Relaxed structures from a DFT study of Si on C's site near the interface of SiO2 on 4H-SiC(1-100)

They can include metastable forms and reference structures, such as a clean host or a free molecule. Learned potentials proposed many of the starting structures, and made any amorphous part.

A periodic cell (C159H8O138Si225, charge +2), relaxed in HSE06:
530
Lattice="12.3112 10.0772 0 -12.3112 10.0772 0 -0.1149 0.7693 25.09" pbc="T T T"
Si -4.687 5.173 0.189
Si 4.533 5.281 0.182
C -4.542 7.077 0.207
C 7.768 7.073 0.208
C -7.705 7.198 0.185
C 4.611 7.193 0.164
H -9.272 10.027 0.193
H 3.04 10.029 0.184
Si -4.681 15.245 0.198
Si 4.53 15.363 0.192
Si 1.485 5.29 0.319
C 1.494 7.179 0.251
Si 1.484 15.371 0.33
C 1.497 17.261 0.261
Si -1.562 5.145 0.363
C -1.565 7.036 0.378
Si -1.559 15.224 0.368
C -1.566 17.116 0.383
Si 3.032 2.785 1.129
C -3.16 4.543 1.136
Si -6.141 7.775 1.066
Si 3.061 7.762 1.135
Si 6.169 7.772 1.06
Si 6.099 12.771 1.145
Si 3.031 12.865 1.133
C -3.155 14.62 1.144
C -6.232 14.657 1.063
C 6.078 14.658 1.062
Si -0.012 2.648 1.167
Si -3.124 2.698 1.235
C -0.007 4.534 1.18
C 3.039 4.678 1.191
Si -9.252 7.763 1.152
Si -3.094 7.759 1.207
Si -0.027 7.759 1.192
Si 9.217 7.758 1.211
C -9.265 9.631 1.218
C -0.074 9.637 1.208
C 3.047 9.631 1.208
C -6.141 9.659 1.179
C -3.119 9.654 1.198
C 6.172 9.655 1.172
C 9.197 9.653 1.196
Si -0.013 12.725 1.168
Si -6.211 12.773 1.152
Si -3.124 12.775 1.241
C -0.007 14.613 1.188
C 3.038 14.757 1.2
Si -0.027 17.837 1.196
C -0.072 19.716 1.211
C 1.533 2.088 2.038
Si -7.715 10.283 2.034
Si 1.502 10.273 2.047
Si 4.597 10.282 2.027
C -7.757 12.181 2.015
C 1.532 12.166 2.04
C 4.554 12.181 2.013
C -1.565 2.081 2.079
Si -10.809 10.273 2.053
Si -4.645 10.27 2.103
Si -1.586 10.265 2.105
Si 7.668 10.269 2.097
Si 10.727 10.264 2.105
C -4.676 12.166 2.082
C -1.565 12.159 2.083
C 7.635 12.164 2.074
Si -6.2 5.22 2.878
Si -3.132 5.214 2.916
Si -0.026 5.202 2.948
Si 6.113 5.221 2.878
Si 3.048 5.254 2.949
C -6.16 7.12 2.865
C 3.057 7.141 2.925
C 6.151 7.119 2.861
Si -3.128 15.291 2.923
C 3.055 17.217 2.937
C -3.102 7.11 2.958
C -0.024 7.102 2.951
Si -0.026 15.279 2.956
Si 3.046 15.33 2.959
C -3.102 17.186 2.962
C -0.023 17.179 2.956
Si -1.569 2.706 3.832
Si 1.515 2.709 3.813
C -4.667 4.597 3.804
C -1.583 4.593 3.815
C 1.514 4.598 3.843
C 4.588 4.603 3.809
Si -4.646 7.739 3.815
Si -1.563 7.735 3.837
Si 7.664 7.738 3.814
Si -7.706 7.754 3.79
Si 1.515 7.751 3.823
Si 4.606 7.756 3.782
C -10.81 9.636 3.834
C -7.715 9.643 3.818
C 1.502 9.638 3.828
C 4.597 9.644 3.81
Si -7.739 12.79 3.799
Si -4.659 12.787 3.835
Si -1.568 12.783 3.838
Si 1.514 12.786 3.818
Si 4.572 12.79 3.799
Si 7.65 12.786 3.826
C -4.666 14.674 3.808
C -1.582 14.67 3.825
C 4.587 14.681 3.812
Si -1.561 17.81 3.842
Si 1.513 17.825 3.832
C -4.644 9.627 3.86
C -1.575 9.623 3.862
C 7.67 9.625 3.854
C 10.738 9.622 3.864
C 1.512 14.675 3.852
Si -0.03 0.186 4.724
C -0.028 2.083 4.709
Si -9.263 10.263 4.702
Si -6.189 10.267 4.714
Si -3.107 10.262 4.736
Si -0.031 10.266 4.721
Si 3.049 10.266 4.697
Si 6.125 10.268 4.707
Si 9.204 10.261 4.734
C -9.267 12.159 4.701
C -6.202 12.16 4.699
C -3.111 12.159 4.722
C -0.029 12.162 4.715
C 3.045 12.161 4.703
C 6.113 12.161 4.692
C 9.198 12.158 4.712
Si -4.657 5.231 5.579
Si -1.579 5.23 5.586
Si 1.504 5.233 5.607
Si 4.59 5.233 5.577
C -7.716 7.127 5.581
C -4.647 7.122 5.594
C -1.568 7.119 5.612
C 1.511 7.125 5.61
C 4.598 7.128 5.574
C 7.665 7.12 5.593
Si -4.652 15.307 5.583
Si -1.575 15.304 5.598
Si 1.504 15.305 5.62
Si 4.586 15.307 5.583
C -1.565 17.195 5.619
C 1.509 17.2 5.618
Si -0.04 2.711 6.468
Si 3.039 2.712 6.458
C -3.112 4.599 6.472
C -0.046 4.599 6.489
C 3.051 4.601 6.49
Si -6.181 7.749 6.472
Si -3.107 7.749 6.485
Si -0.035 7.75 6.493
Si 3.059 7.75 6.473
Si 6.132 7.75 6.469
C -9.268 9.632 6.488
C -6.187 9.637 6.492
C -3.102 9.636 6.509
C -0.033 9.635 6.498
C 3.046 9.636 6.479
C 6.131 9.636 6.483
C 9.212 9.633 6.508
Si -6.191 12.786 6.458
Si -3.103 12.786 6.487
Si -0.037 12.787 6.482
Si 3.04 12.786 6.468
Si 6.12 12.785 6.453
Si 9.198 12.787 6.473
C -6.193 14.672 6.465
C -3.11 14.675 6.484
C -0.046 14.677 6.504
C 3.051 14.677 6.499
C 6.118 14.673 6.464
Si -3.107 17.822 6.486
Si -0.031 17.819 6.505
Si 3.055 17.819 6.484
C -0.031 19.709 6.506
Si 4.588 10.266 7.347
C -7.737 12.159 7.332
C 4.586 12.159 7.325
C 7.661 12.16 7.349
C -1.57 2.089 7.373
C 1.496 2.081 7.35
Si -10.807 10.262 7.373
Si -7.731 10.262 7.357
Si -4.643 10.267 7.37
Si -1.562 10.272 7.391
Si 1.504 10.27 7.367
Si 7.671 10.267 7.367
Si 10.749 10.266 7.391
C -4.651 12.16 7.352
C -1.565 12.169 7.397
C 1.494 12.162 7.357
Si -3.115 5.237 8.24
C -6.172 7.123 8.245
C 6.142 7.122 8.245
Si -6.185 15.311 8.221
Si 6.116 15.305 8.225
Si -0.061 5.239 8.257
Si 3.054 5.238 8.261
C -3.106 7.128 8.266
C -0.044 7.127 8.282
C 3.061 7.127 8.266
Si -3.103 15.308 8.256
Si -0.053 15.302 8.283
Si 3.05 15.299 8.281
C -3.106 17.2 8.264
C -0.038 17.198 8.298
C 3.056 17.197 8.279
Si -1.591 2.722 9.132
Si 1.476 2.715 9.091
C -4.659 4.599 9.085
C 1.484 4.599 9.13
Si -7.694 7.734 9.137
Si 4.621 7.748 9.132
Si -4.641 7.751 9.146
Si 1.508 7.76 9.13
Si 7.674 7.753 9.145
C -7.732 9.626 9.139
C -4.637 9.638 9.148
C 1.498 9.639 9.149
C 4.596 9.625 9.117
C 7.684 9.637 9.146
Si -7.723 12.796 9.065
Si -4.642 12.792 9.106
Si 1.484 12.774 9.123
Si 4.589 12.783 9.072
Si 7.654 12.789 9.108
C -4.658 14.678 9.097
C -1.596 4.613 9.187
C 4.607 4.605 9.158
Si -1.587 7.762 9.173
C -10.811 9.634 9.17
C -1.559 9.645 9.175
C 10.76 9.638 9.184
Si -1.561 12.789 9.18
C -1.591 14.681 9.212
C 1.485 14.665 9.152
C 4.606 14.672 9.164
Si -1.589 17.823 9.172
Si 1.512 17.814 9.164
C -9.287 12.144 9.944
C -6.212 12.148 9.937
C 3.05 12.127 9.908
C -0.039 2.1 10.046
Si -9.269 10.231 10.027
Si 3.058 10.235 9.997
Si -6.188 10.262 9.986
Si -3.097 10.278 10.043
Si 6.129 10.268 9.985
Si 9.219 10.274 10.044
C 6.108 12.149 9.952
C -3.123 12.161 10.02
C 9.195 12.158 10.006
Si -0.025 10.271 10.082
C -0.019 12.172 10.105
Si -0.021 20.338 10.085
Si -4.668 5.233 10.826
Si -4.657 15.321 10.838
Si 1.472 5.282 10.867
Si 4.675 5.267 10.944
C -7.637 7.109 10.919
C -4.632 7.135 10.932
C 1.511 7.149 10.909
C 4.666 7.14 10.931
C 7.678 7.139 10.935
Si 1.48 15.291 10.921
Si -1.627 5.291 10.972
C -1.608 7.168 10.989
Si -1.603 15.321 11.013
Si 4.649 15.284 10.97
C -1.624 17.218 10.973
C 1.516 17.191 10.958
Si 3.037 12.766 11.607
Si -9.222 12.933 11.552
Si -0.123 2.839 11.736
C 3.051 4.664 11.702
Si 6.072 12.748 11.702
Si -6.215 12.776 11.652
C 3.037 14.653 11.739
C -3.188 4.566 11.765
Si 3.098 7.722 11.753
Si -6.133 7.796 11.831
Si -0.032 7.768 11.802
Si 6.18 7.819 11.83
C -9.237 9.559 11.819
C 3.075 9.58 11.78
C -6.181 9.683 11.763
C -3.095 9.701 11.836
C 6.146 9.686 11.756
C 9.236 9.703 11.848
Si -3.106 12.761 11.789
Si 9.214 12.766 11.764
C -6.111 14.634 11.848
C -3.203 14.64 11.794
C 6.213 14.621 11.84
Si 3.133 17.719 11.784
Si -0.069 17.782 11.8
C -0.072 4.678 11.864
Si -3.146 7.828 11.87
C -0.02 9.625 11.888
Si -0.018 12.815 11.917
C -0.055 14.707 11.92
Si -3.143 17.897 11.875
C -0.018 19.678 11.903
O 1.523 2.483 12.363
Si -7.715 10.265 12.647
Si 4.594 10.28 12.642
C -7.847 12.185 12.571
C -4.733 12.196 12.624
C 4.52 12.166 12.587
C 7.626 12.199 12.626
C -1.508 2.084 12.699
Si 1.573 10.217 12.694
Si -4.661 10.329 12.667
Si 7.653 10.335 12.667
C 1.612 12.122 12.653
C -1.586 12.16 12.715
Si -1.55 10.288 12.8
Si 10.777 10.272 12.813
Si -10.76 9.786 12.867
O -3.606 4.945 13.115
O 3.205 6.952 13.222
O -3.628 15.016 13.152
O 3.373 16.959 13.229
O -0.028 7.068 13.296
O -0.194 17.128 13.293
Si 2.977 5.367 13.408
Si 3 15.387 13.447
O -5.926 7.517 13.459
O 6.383 7.5 13.458
O -3.343 7.572 13.5
Si -5.165 14.527 13.524
Si 7.163 14.52 13.491
O -3.349 17.651 13.506
Si 0.065 5.476 13.582
Si 0.056 15.549 13.61
H -1.597 2.53 13.699
H -1.644 12.557 13.738
Si -10.331 11.867 13.867
O 2.116 12.604 13.931
O -5.038 12.905 13.853
O 7.339 12.912 13.856
H 4.631 9.815 14.043
O 1.552 5.071 14.105
H -7.717 9.905 14.083
Si 3.757 12.836 14.129
O 1.74 18.891 14.118
O -4.709 9.733 14.182
O 1.759 9.684 14.213
O 7.611 9.733 14.181
Si -8.235 12.941 14.184
O 1.558 15.365 14.153
O 4.02 4.475 14.293
Si -4.652 8.104 14.338
Si 7.647 8.108 14.337
O 3.989 14.456 14.335
O -1.479 9.818 14.368
O 10.927 9.828 14.389
O -5.693 5.107 14.814
O -0.895 5.052 14.802
O -0.905 15.122 14.828
O -5.764 15.11 14.869
O 4.192 12.131 15.485
O -7.66 12.27 15.489
Si 1.792 8.971 15.664
Si 1.753 18.691 15.716
O 2.819 7.699 15.754
O -4.643 7.832 15.926
O 7.629 7.832 15.927
O 0.259 8.51 15.948
Si -1.1 9.406 15.899
Si -1.113 19.448 15.939
O 2.734 17.452 16.025
O 0.193 18.483 16.092
O -1.202 3.054 16.429
Si -0.887 4.644 16.377
O -9.925 9.969 16.414
Si -0.897 14.748 16.405
Si 6.215 15.128 16.374
Si -6.14 15.227 16.442
O 5.125 6.383 16.515
O -1.249 13.174 16.502
O -2.333 8.673 16.612
O 9.912 8.704 16.591
O 5.182 16.352 16.57
O 2.325 10.064 16.741
O -0.756 10.692 16.79
O 11.574 10.654 16.818
Si 4.013 7.496 16.855
Si 4.269 12.866 16.928
O 5.607 13.745 16.939
O 3.027 3.706 17.042
Si -8.262 7.308 16.991
Si -7.951 12.874 16.984
O 0.578 4.849 17.077
O -4.702 5.141 17.12
O -7.687 8.852 17.062
O 4.656 8.987 17.094
O 0.557 14.981 17.11
O -4.72 15.318 17.126
O -2.036 5.422 17.17
Si -3.783 8.338 17.246
Si 8.476 8.358 17.25
O -6.751 13.909 17.192
O 3.063 13.914 17.16
O -2.048 15.561 17.177
Si -0.57 1.998 17.486
Si -0.55 12.097 17.485
Si -8.732 10.014 17.559
O 0.998 2.344 17.689
Si 3.626 10.113 17.719
O 1.007 12.479 17.688
Si 1.619 3.839 17.825
O -8.105 11.493 17.811
O 4.243 11.595 17.927
Si 1.61 13.974 17.85
Si -3.427 5.49 18.001
O -4.509 9.607 17.999
O 7.762 9.637 17.986
Si -3.431 15.612 18.014
O 3.269 7.08 18.233
O -3.626 7.091 18.303
O -3.641 17.213 18.329
O 3.446 16.998 18.435
O -1.235 2.154 18.931
O -9.309 9.499 18.974
O -1.19 12.2 18.951
O -3.401 4.353 19.163
O 3.214 9.574 19.186
O -3.413 14.448 19.152
O 1.88 4.256 19.356
O 1.825 14.383 19.391
Si -4.248 10.207 19.525
Si 8.014 10.207 19.524
Si -8.983 8.03 19.61
Si 3.362 8.002 19.568
O -2.678 9.795 19.635
O 9.587 9.793 19.637
O -4.387 11.87 19.778
O 7.893 11.867 19.803
O 4.846 7.758 20.14
O -7.519 8.052 20.255
Si -3.725 13.332 20.322
Si 8.561 13.331 20.334
O -0.58 8.166 20.359
O -0.622 18.242 20.378
Si -1.017 2.17 20.542
O 2.12 7.617 20.49
O -5.234 9.348 20.532
O 7.016 9.317 20.492
O 2.075 17.735 20.515
Si -0.99 12.238 20.556
Si -1.602 9.378 20.765
Si -1.644 19.459 20.765
Si 1.249 4.325 20.856
Si 1.228 14.42 20.89
O 0.222 3.087 21.003
O 0.445 5.731 21.001
O 11.535 10.728 21.049
O -2.393 2.802 21.098
Si 0.644 7.341 21.072
Si -6.178 8.141 21.139
Si 6.117 8.065 21.084
O -0.748 10.723 21.078
O -2.375 12.876 21.087
O 0.224 13.167 21.055
O 0.416 15.823 21.057
Si 0.605 17.43 21.102
O -5.421 6.7 21.244
O 6.944 6.678 21.261
O -4.501 14.263 21.439
O 7.779 14.281 21.428
O 2.459 4.144 21.947
O -2.599 8.974 21.959
O 9.676 8.986 21.967
O 2.458 14.241 21.959
Si -4.535 5.671 22.159
Si -4.497 15.725 22.177
O -3.095 6.445 22.342
O -3.065 16.512 22.367
O 5.475 8.343 22.531
O 0.643 7.869 22.585
O -6.757 8.367 22.624
O 0.616 17.971 22.609
Si -2.924 7.895 23.08
O -9.366 8.959 23.137
O 2.933 8.981 23.14
Si -2.938 17.975 23.087
Si 2.752 4.507 23.5
Si 2.752 14.595 23.509
Si 4.472 8.935 23.625
O -5.006 5.485 23.713
Si 1.404 8.786 23.657
Si -7.835 8.943 23.655
O -11.537 10.302 23.708
O 0.75 10.289 23.698
O -4.985 15.542 23.725
Si 1.414 18.868 23.669
O 4.098 5.42 23.766
O -7.366 10.515 23.775
O 4.976 10.493 23.752
O 4.096 15.509 23.774
O 1.465 5.414 23.913
O 7.999 8.239 23.926
O -4.285 8.251 23.933
O -1.826 10.945 23.916
O 10.499 10.948 23.914
O -4.672 10.98 23.884
O 7.652 10.979 23.88
O 1.463 15.501 23.924
H -1.631 5.5 24.041
H -1.622 15.578 24.047
O -1.649 8.104 24.062
O -1.669 18.201 24.072
Si -0.324 1.035 24.583
O 2.865 3.264 24.576
Si -0.334 11.11 24.58
Si -6.145 11.203 24.576
Si 6.177 11.196 24.568
Si -3.248 11.286 24.622
Si 9.075 11.285 24.619
O 2.865 13.348 24.58
O -0.087 2.652 24.782
O -0.093 12.726 24.784
O -6.35 12.81 24.766
O 5.961 12.803 24.76
O -3.234 12.905 24.833
O 9.085 12.905 24.828
